Ca4SiIBr3 (P-43m)

Ca4SiIBr3 was built from Ca4SiBr4 (P-43m; itself a randomly generated crystal) by replacing 25% of the Br by I in an ordered pattern.

Method
Structure relaxed by LDA in the program GPAW. Also run on that structure: the hybrid HSE06 (VASP). Relaxed separately: the machine-learned potential PET-OMAD-S.

Computing times, on virtual CPUs of a shared server
Method | k-points | One run
LDA (GPAW) | 4×4×4 | 2.4 min on 2 CPUs
HSE06 (VASP) | 2×2×2 | not given
PET-OMAD-S | n/a | under 1 s on 1 CPU
One run is the wall time to compute the 9-atom cell from scratch, at fixed geometry with those k-points, plus any analysis of its bands, orbitals and charges, which differs between methods.

A machine-learned potential finds that this structure, once disturbed, distorts and gains at least 22 meV per atom. Spin-orbit coupling is left out of the properties listed below, though the crystal holds I. The formation energy's elemental references include the Br2 molecule and the I2 molecule.

Structure
The crystal is cubic (P-43m). Its primitive cell in fractional coordinates:
a, b, c = 6.81, 6.81, 6.81 Å; α, β, γ = 90°, 90°, 90°
Si 0.5 0.5 0.5
Ca 0.2606 0.7394 0.2606
Ca 0.7394 0.2606 0.2606
Ca 0.7394 0.7394 0.7394
Ca 0.2606 0.2606 0.7394
I 0 0 0
Br 0 0.5 0
Br 0.5 0 0
Br 0 0 0.5

Ca has 3 Br at 2.99, 1 I at 3.07 and 1 Si at 2.82 Å.

Properties
Property | Method and value
Band gap (eV) | LDA gives 0.38, HSE06 gives 1.08
Formation energy (eV/atom) | LDA gives −1.361, PET-OMAD-S gives −1.227
Volume per atom (Å³) | LDA gives 35.09, PET-OMAD-S gives 36.76
Harmonic-mean electron mass (m_e) | LDA gives 0.152
Harmonic-mean hole mass (m_e) | LDA gives 0.40

In LDA the gap is direct; the conduction edge is mainly Ca d, Br s and Ca s.

Stability
At 0 K, LDA finds no imaginary vibration at the zone centre, though PET-OMAD-S finds almost no stiffness against one strain.